Relaxed surfaces of MnTcO3 (R3c)

Miller indices refer to the conventional cell with roughly a = 5.3 Å, c = 13.7 Å. A slab's termination, or an adsorbate's site, needn't be the most stable one. Unless it was free, the lattice is the bulk crystal's, which may come from another functional.

A (01-12) slab (6 Mn, 18 O and 6 Tc atoms), relaxed in r2SCAN with the first 10 atoms held:
30
Lattice="5.2545 0 0 0 5.4956 0 0 0 24.3408" pbc="T T F"
O 4.589 0.201 11.014
O 3.293 2.948 11.014
Mn 2.627 0.733 11.304
Mn 0 3.481 11.304
O 1.026 2.054 12.365
O 1.601 4.802 12.365
Tc 0 0.44 12.929
Tc 2.627 3.188 12.929
O 3.562 1.418 13.326
O 4.319 4.166 13.326
O 1.939 2.472 7.283
O 0.769 5.284 7.31
Mn 0.136 3.321 7.529
Mn 2.526 0.609 7.598
O 4.231 1.787 8.4
O 3.606 4.573 8.408
Tc 0.008 0.164 9.08
Tc 2.622 2.925 9.079
O 1.683 1.148 9.574
O 0.926 3.883 9.553
O 0.73 0.432 14.794
O 1.9 3.185 14.818
Mn 2.711 0.937 15.132
Mn 5.158 3.698 15.141
O 4.153 2.26 16.204
O 3.711 5.006 16.2
Tc 2.507 3.431 16.643
Tc 0.101 0.688 16.667
O 1.569 1.826 17.137
O 1.048 4.568 17.135

A (11-20) slab (8 Mn, 24 O and 8 Tc atoms), relaxed in r2SCAN:
40
Lattice="5.4956 0 0 0.4716 7.5888 0 0 0 24.3746" pbc="T T F"
O 4.818 7.023 7.307
O 1.143 4.058 7.478
O 2.802 1.863 7.673
Mn 0.516 2.227 8.235
Mn 0.752 5.982 8.15
Tc 2.902 0.004 8.26
Tc 2.821 3.698 8.346
O 2.898 5.663 8.819
O 0.892 0.415 9.121
O 4.573 3.194 9.31
O 3.62 0.34 10.014
O 1.86 3.199 9.955
O 5.698 5.66 10.165
Mn 3.411 5.931 10.82
Tc 5.962 7.55 10.846
Mn 3.317 2.135 10.939
Tc 5.673 3.805 10.874
O 5.45 1.863 11.52
O 3.925 4.209 11.802
O 2.056 7.011 11.889
O 4.804 7.011 12.486
O 1.177 4.209 12.572
O 2.702 1.863 12.854
Mn 0.569 2.135 13.435
Tc 2.925 3.805 13.5
Tc 3.215 7.55 13.528
Mn 0.663 5.93 13.555
O 2.95 5.66 14.209
O 0.873 0.34 14.361
O 4.608 3.199 14.419
O 1.825 3.194 15.064
O 3.64 0.415 15.253
O 5.645 5.663 15.556
Tc 5.569 3.698 16.028
Tc 0.154 0.004 16.115
Mn 3.263 2.227 16.139
Mn 3.5 5.982 16.224
O 5.55 1.863 16.701
O 3.891 4.058 16.896
O 2.07 7.022 17.068

A (01-15) slab (10 Mn, 30 O and 10 Tc atoms), relaxed in r2SCAN with the first 20 atoms held:
50
Lattice="5.2545 0 0 2.6273 8.8611 0 0 0 25.8673" pbc="T T F"
O 3.293 5.21 10.75
O 4.319 0.354 11.007
Mn 5.255 5.567 11.24
Tc 5.255 2.123 11.406
O 6.281 3.823 11.588
O 4.589 7.693 11.927
O 3.562 2.837 12.184
Mn 2.627 8.05 12.416
Tc 2.627 4.606 12.582
O 6.855 6.307 12.764
O 0.666 1.315 13.103
O 4.319 5.32 13.36
Mn 2.627 1.672 13.593
Tc 5.255 7.089 13.759
O 6.281 8.79 13.941
O 1.962 3.798 14.28
O 3.562 7.803 14.537
Mn 5.255 4.156 14.77
Tc 5.255 0.711 14.936
O 4.228 2.412 15.117
O 5.343 2.234 7.113
O 7.063 6.515 7.295
Mn 5.358 7.147 7.848
O 4.356 5.296 7.993
Tc 5.345 3.677 8.106
O 3.325 0.1 8.395
Mn 5.251 0.632 8.584
O 1.791 4.142 8.69
Tc 2.617 6.015 8.916
O 3.683 7.75 8.996
O 4.554 2.842 9.624
O 6.244 6.703 9.873
Mn 2.629 3.121 10.204
Tc 5.285 8.523 10.192
O 1.555 1.366 10.28
O 5.884 6.216 15.418
O 1.653 1.447 15.829
Mn 2.572 6.563 15.824
Tc 2.655 3.233 16.175
O 3.663 4.915 16.33
O 7.257 8.76 16.637
O 6.183 3.908 16.993
Mn 2.848 0.448 17.316
Tc 5.211 5.831 17.329
Mn 5.455 2.136 17.697
O 3.484 2.338 17.717
O 6.921 6.522 17.947
Tc 3.202 7.581 18.146
O 1.197 0.459 18.469
O 4.268 6.305 18.944

A (01-15) slab (10 Mn, 30 O and 10 Tc atoms, net moment 1.7 μB), relaxed in r2SCAN with the first 20 atoms held:
50
Lattice="5.2545 0 0 2.6273 8.8611 0 0 0 25.8673" pbc="T T F"
O 3.293 5.21 10.75
O 4.319 0.354 11.007
Mn 5.255 5.567 11.24
Tc 5.255 2.123 11.406
O 6.281 3.823 11.588
O 4.589 7.693 11.927
O 3.562 2.837 12.184
Mn 2.627 8.05 12.416
Tc 2.627 4.606 12.582
O 6.855 6.307 12.764
O 0.666 1.315 13.103
O 4.319 5.32 13.36
Mn 2.627 1.672 13.593
Tc 5.255 7.089 13.759
O 6.281 8.79 13.941
O 1.962 3.798 14.28
O 3.562 7.803 14.537
Mn 5.255 4.156 14.77
Tc 5.255 0.711 14.936
O 4.228 2.412 15.117
O 5.356 2.141 7.176
O 6.964 6.607 7.351
O 4.38 5.437 8.03
Mn 5.331 7.16 7.965
Tc 5.336 3.678 8.065
O 3.292 0.051 8.382
Mn 5.219 0.635 8.561
O 1.782 4.238 8.653
Tc 2.615 6.044 8.937
O 3.692 7.796 9.011
O 4.555 2.722 9.607
O 6.245 6.729 9.922
Mn 2.639 3.122 10.132
Tc 5.278 8.548 10.227
O 1.584 1.367 10.34
O 5.889 6.213 15.423
O 1.646 1.453 15.845
Mn 2.58 6.562 15.816
Tc 2.657 3.234 16.168
O 3.673 4.913 16.333
O 7.252 8.764 16.652
O 6.188 3.913 17.001
Mn 2.848 0.455 17.327
Tc 5.23 5.812 17.324
Mn 5.452 2.127 17.68
O 3.481 2.336 17.718
O 6.928 6.515 17.95
Tc 3.204 7.58 18.149
O 1.198 0.451 18.469
O 4.271 6.302 18.93

A (0001) slab (6 Mn, 18 O and 6 Tc atoms, net moment 0.2 μB), relaxed in r2SCAN with the first 10 atoms held:
30
Lattice="5.2545 0 0 -2.6273 4.5506 0 0 0 27.535" pbc="T T F"
Tc 0 3.034 11.802
O 0.666 1.464 12.837
O -1.692 3.242 12.837
O 1.026 4.395 12.837
Mn 2.627 1.517 13.441
Tc 0 0 14.094
O 1.692 0.208 15.129
O 4.228 1.361 15.129
O 1.962 2.981 15.129
Mn 0 3.034 15.733
Tc 0 0 7.789
O 3.45 0.156 8.163
O 1.037 1.485 8.163
O 3.395 2.91 8.163
Mn 0 3.034 9.012
Tc 2.627 1.517 9.441
O -0.952 1.713 10.533
O 1.619 2.869 10.533
O -0.667 4.518 10.533
Mn 0 0 11.139
Tc 2.627 1.517 16.394
O 0.906 1.593 17.416
O -1.701 2.97 17.416
O 0.795 4.539 17.416
Mn 0 0 18.436
Tc 0 3.034 18.603
O -0.688 1.491 19.55
O 1.68 3.209 19.55
O -0.992 4.401 19.55
Mn 2.627 1.517 19.737

A (11-23) slab (10 Mn, 30 O and 10 Tc atoms, net moment 2 μB), relaxed in r2SCAN with the first 15 atoms held:
50
Lattice="5.4956 0 0 2.512 8.7476 0 0 0 25.5117" pbc="T T F"
O 2.054 5.506 10.825
O 0.436 0.037 10.904
Mn 3.717 0.511 11.454
Tc 5.935 6.186 11.778
O 4.166 6.856 12.542
Mn 0.969 2.878 12.594
O 3.184 3.603 12.622
O 2.29 0.975 12.855
O 6.913 7.538 12.871
Tc 3.188 8.554 12.918
O 5.038 1.493 13.105
O 5.932 4.771 13.184
Mn 3.717 5.245 13.733
Tc 3.423 2.173 14.058
O 1.654 2.843 14.822
O 4.378 7.089 7.128
Mn 3.556 2.264 8.145
O 5.49 2.821 8.081
Tc 3.135 6.171 8.134
O 6.717 6.246 8.15
O 4.696 0.178 8.369
Tc 5.598 7.871 8.397
O 2.099 0.883 8.49
O 2.938 4.228 8.617
Mn 6.165 4.437 9.051
Tc 0.417 1.422 9.384
O 4.139 2.12 10.292
O 5.577 7.651 10.354
O 1.385 2.831 10.532
Mn 3.496 6.874 10.499
Tc 3.162 3.811 10.645
O 4.777 5.034 10.552
Mn 6.582 7.545 14.878
O 3.229 8.382 14.931
O 4.397 3.512 15.138
O 2.269 5.744 15.096
Tc 6.144 4.532 15.18
O 5.059 6.242 15.294
O 3.513 0.702 15.387
Mn 1.225 1.429 16.297
Tc 3.528 6.935 16.342
O 5.936 4.308 17.135
O 7.267 7.536 17.247
Tc 3.67 0.567 17.297
Mn 4.214 3.496 17.303
O 4.552 8.218 17.345
O 5.17 1.816 17.449
O 2.74 2.28 17.531
O 3.436 5.265 17.562
Mn 7.004 5.669 17.888
